Relaxed structures: GaAs0.625P0.375/GaAs0.125P0.875 on GaAs(110)

Each layer is strained to the substrate's lattice, and an alloy is one quasirandom cell.

A superlattice of the two layers (As24Ga64P40), relaxed in r2SCAN:
128
Lattice="7.9917 0 0 0 11.302 0 0 0 30.8472" pbc="T T T"
Ga 7.991 5.689 0.928
Ga 4.049 11.291 0.927
As 2.005 4.26 0.984
As 5.987 4.263 0.982
Ga 3.998 5.726 1
As 2.003 9.896 0.986
P 5.986 9.892 0.989
Ga 7.936 11.283 0.967
As 4.011 1.404 2.926
Ga 2.001 2.815 2.949
As 7.978 7.103 2.923
Ga 5.948 8.516 2.94
As 7.975 1.405 2.956
Ga 5.989 2.864 2.994
P 4.012 7.1 2.956
Ga 2.047 8.469 2.984
As 2.012 4.281 4.896
P 5.977 4.28 4.895
Ga 7.939 5.63 4.875
Ga 4.046 5.705 4.897
P 2.014 9.875 4.893
P 5.978 9.878 4.893
Ga 3.998 11.226 4.875
Ga 7.99 11.204 4.888
As 4.01 1.405 6.82
As 7.976 1.403 6.824
Ga 2.003 2.813 6.845
Ga 5.987 2.862 6.796
P 4.011 7.102 6.833
As 7.978 7.105 6.821
Ga 2.047 8.464 6.799
Ga 5.946 8.51 6.842
As 2.013 4.277 8.801
As 5.979 4.278 8.803
Ga 3.998 5.746 8.796
Ga 7.99 5.677 8.796
As 2.011 9.883 8.801
P 5.977 9.881 8.793
Ga 4.048 11.275 8.794
Ga 7.936 11.253 8.792
Ga 5.945 8.516 10.747
As 4.012 1.403 10.77
As 7.975 1.403 10.757
Ga 2.003 2.81 10.755
Ga 5.987 2.862 10.81
P 4.012 7.106 10.756
As 7.977 7.109 10.768
Ga 2.047 8.468 10.807
As 2.012 4.28 12.702
P 5.978 4.277 12.717
Ga 7.941 5.631 12.709
Ga 4.044 5.704 12.687
P 2.013 9.878 12.72
P 5.979 9.88 12.7
Ga 3.997 11.234 12.72
Ga 7.991 11.215 12.698
As 7.986 1.415 14.635
Ga 5.989 2.882 14.645
P 4.004 7.085 14.628
Ga 2.05 8.477 14.641
Ga 5.944 8.491 14.637
As 4.001 1.418 14.67
Ga 2.001 2.851 14.681
As 7.986 7.088 14.668
P 2.014 4.275 16.574
P 5.98 4.277 16.572
Ga -0.001 5.617 16.628
Ga 3.998 5.662 16.555
P 2.014 9.872 16.573
P 5.978 9.876 16.564
Ga 7.988 11.202 16.559
Ga 4.001 11.252 16.628
Ga 2.05 2.801 18.433
P 4.005 1.41 18.497
As 7.986 1.414 18.472
Ga 5.946 2.84 18.469
P 4.004 7.085 18.47
P 7.984 7.085 18.497
Ga 1.999 8.449 18.483
Ga 5.993 8.456 18.469
As 2.003 4.26 20.388
P 5.987 4.255 20.386
Ga 4.041 5.672 20.387
Ga 7.945 5.666 20.395
P 2.004 9.886 20.387
P 5.988 9.884 20.386
Ga 0 11.244 20.426
Ga 3.997 11.276 20.398
P 4.003 1.407 22.298
P 7.985 1.402 22.3
Ga 1.999 2.763 22.324
Ga 5.993 2.799 22.285
P 4.004 7.084 22.291
P 7.984 7.082 22.299
Ga 2.004 8.446 22.282
Ga 5.988 8.454 22.292
P 2.006 4.253 24.178
P 5.986 4.256 24.174
Ga 3.998 5.638 24.18
Ga 7.991 5.628 24.188
P 2.006 9.881 24.179
P 5.987 9.882 24.187
Ga 7.986 11.23 24.159
Ga 4.003 11.268 24.186
P 4.004 1.409 26.081
As 7.986 1.415 26.095
Ga 2.047 2.804 26.05
Ga 5.948 2.841 26.083
P 4.002 7.077 26.092
P 7.985 7.079 26.08
Ga 1.998 8.45 26.087
Ga 5.994 8.456 26.09
As 2.004 4.261 28.006
P 5.986 4.259 27.991
Ga 4.043 5.673 28.018
Ga 7.942 5.666 27.989
P 2.005 9.884 27.988
P 5.987 9.884 28.004
Ga 7.991 11.234 28.042
Ga 3.997 11.27 27.984
P 4.011 1.4 29.876
P 7.975 1.394 29.912
Ga 2.001 2.73 29.916
Ga 5.99 2.782 29.863
P 4.01 7.104 29.917
P 7.976 7.103 29.877
Ga 2 8.434 29.867
Ga 5.99 8.476 29.92
